Computed properties of LaIrPoO6 (P312)

This crystal was derived from LaCoPoO6 (P312; itself a constructed crystal) by replacing Co by Ir.

HSE06: hybrid DFT (our DFT code), gave the structure
r2SCAN: meta-GGA DFT (our DFT code), relaxed for itself
PET-MAD-S 1.6: machine-learned potential, relaxed for itself

Computing times, on virtual CPUs of a shared Intel Xeon server
Method | k-points | One run
HSE06 (our DFT code) | 6×6×5 | 4.5 min on 6 CPUs
r2SCAN (our DFT code) | 6×6×5 | 3.5 min on 1 CPU
revTPSS (VASP) | 6×6×5 | not given
MGGAC (VASP) | 6×6×5 | not given
Hartree-Fock (our DFT code) | 3×3×3 | 3.1 min on 2 CPUs
PET-MAD-S 1.6 | n/a | under 1 s on 1 CPU
One run is the wall time to compute the 9-atom cell from scratch, at fixed geometry with those k-points, plus any analysis of its bands, orbitals and charges, which differs between methods. Semilocal runs correct the energies, forces and stresses of Hartree-Fock (our DFT code) for a coarse k-mesh, and a single run's time leaves them out.

Spin-orbit coupling is left out of the properties listed below, though the crystal holds Ir. Spin-orbit coupling splits the 6p bands of Po by 2 eV or more, so the gaps, masses and densities of states of a method without it are rough.

The crystal is trigonal (P312). Its primitive cell in POSCAR format:
LaIrPoO6
1.0
-2.7128 4.6986 0
-2.7128 -4.6986 0
0 0 5.1202
O Ir La Po
6 1 1 1
Direct
0.0149 0.3667 0.7126
0.6333 0.6482 0.7126
0.3518 0.9851 0.7126
0.6333 0.9851 0.2874
0.3518 0.3667 0.2874
0.0149 0.6482 0.2874
0.3333 0.6667 0.5
0 0 0
0.6667 0.3333 0.5

Band gap (eV): HSE06 gives 1.17, r2SCAN gives 0.31
Formation energy (eV/atom): HSE06 gives −1.537, r2SCAN gives −1.705
Volume per atom (Å³): HSE06 gives 14.50, r2SCAN gives 14.73, PET-MAD-S 1.6 gives 14.82
Bulk modulus (GPa): PET-MAD-S 1.6 gives 116
Harmonic-mean electron mass (m_e): r2SCAN gives 1.187

In HSE06 the gap is indirect. Hartree-Fock typically makes a semiconductor's gap 5.9 eV too wide. Hartree-Fock in our DFT code disagrees on the band gap, giving 10.64 eV. Local-orbital optB88-vdW in the program SIESTA disagrees on the band gap, giving 0.00 eV.

At 0 K, HSE06 finds no imaginary vibration at the zone centre, though PET-MAD-S 1.6 finds it unstable, with imaginary vibration at the zone centre (down to 100i cm⁻¹).